Relaxed crystal structures

MgZnNb2N4 (R3m), relaxed in r2SCAN:
{"group": "R3m", "cell": {"a": 3.075, "c": 31.876}, "sites": [["Nb", "3a", 0, 0, 0.7066], ["Nb", "3a", 0, 0, 0.5342], ["Mg", "3a", 0, 0, 0.1208], ["Zn", "3a", 0, 0, 0.9448], ["N", "3a", 0, 0, 0.0045], ["N", "3a", 0, 0, 0.4127], ["N", "3a", 0, 0, 0.8285], ["N", "3a", 0, 0, 0.2431]]}

LiMgZnNb3N6 (C2), relaxed in r2SCAN:
{"group": "C2", "cell": {"a": 5.303, "b": 9.181, "c": 5.426, "beta": 108.93}, "sites": [["Nb", "2a", 0, 0.1667, 0], ["Nb", "2a", 0, 0.5031, 0], ["Nb", "2a", 0, 0.8374, 0], ["Li", "2b", 0, 0.002, 0.5], ["Mg", "2b", 0, 0.3352, 0.5], ["Zn", "2b", 0, 0.6704, 0.5], ["N", "4c", 0.2496, 0.0012, 0.2366], ["N", "4c", 0.2416, 0.3342, 0.2351], ["N", "4c", 0.2446, 0.6713, 0.2356]]}

TaNb2N4 (I4/mmm), relaxed in PBEsol:
{"group": "I4/mmm", "cell": {"a": 4.258, "c": 8.539}, "sites": [["Ta", "2a", 0, 0, 0], ["Nb", "4d", 0, 0.5, 0.25], ["N", "4c", 0, 0.5, 0], ["N", "4e", 0, 0, 0.2527]]}

TaNb2N4 (P4/mmm), relaxed in r2SCAN:
{"group": "P4/mmm", "cell": {"a": 4.281, "c": 4.291}, "sites": [["Ta", "1c", 0.5, 0.5, 0], ["Nb", "2e", 0, 0.5, 0.5], ["N", "2f", 0, 0.5, 0], ["N", "1b", 0, 0, 0.5], ["N", "1d", 0.5, 0.5, 0.5]]}

LiMgZnNb4N7 (R3m), relaxed in r2SCAN:
{"group": "R3m", "cell": {"a": 3.082, "c": 53.627}, "sites": [["Nb", "3a", 0, 0, 0.3563], ["Nb", "3a", 0, 0, 0.7829], ["Nb", "3a", 0, 0, 0.2131], ["Nb", "3a", 0, 0, 0.6427], ["Li", "3a", 0, 0, 0.0692], ["Zn", "3a", 0, 0, 0.4984], ["Mg", "3a", 0, 0, 0.9278], ["N", "3a", 0, 0, -0.0006], ["N", "3a", 0, 0, 0.7103], ["N", "3a", 0, 0, 0.4293], ["N", "3a", 0, 0, 0.1396], ["N", "3a", 0, 0, 0.8563], ["N", "3a", 0, 0, 0.5698], ["N", "3a", 0, 0, 0.2856]]}

TaNb2N4 (P4/mmm), relaxed in PBEsol:
{"group": "P4/mmm", "cell": {"a": 4.26, "c": 4.272}, "sites": [["Ta", "1c", 0.5, 0.5, 0], ["Nb", "2e", 0, 0.5, 0.5], ["N", "2f", 0, 0.5, 0], ["N", "1b", 0, 0, 0.5], ["N", "1d", 0.5, 0.5, 0.5]]}
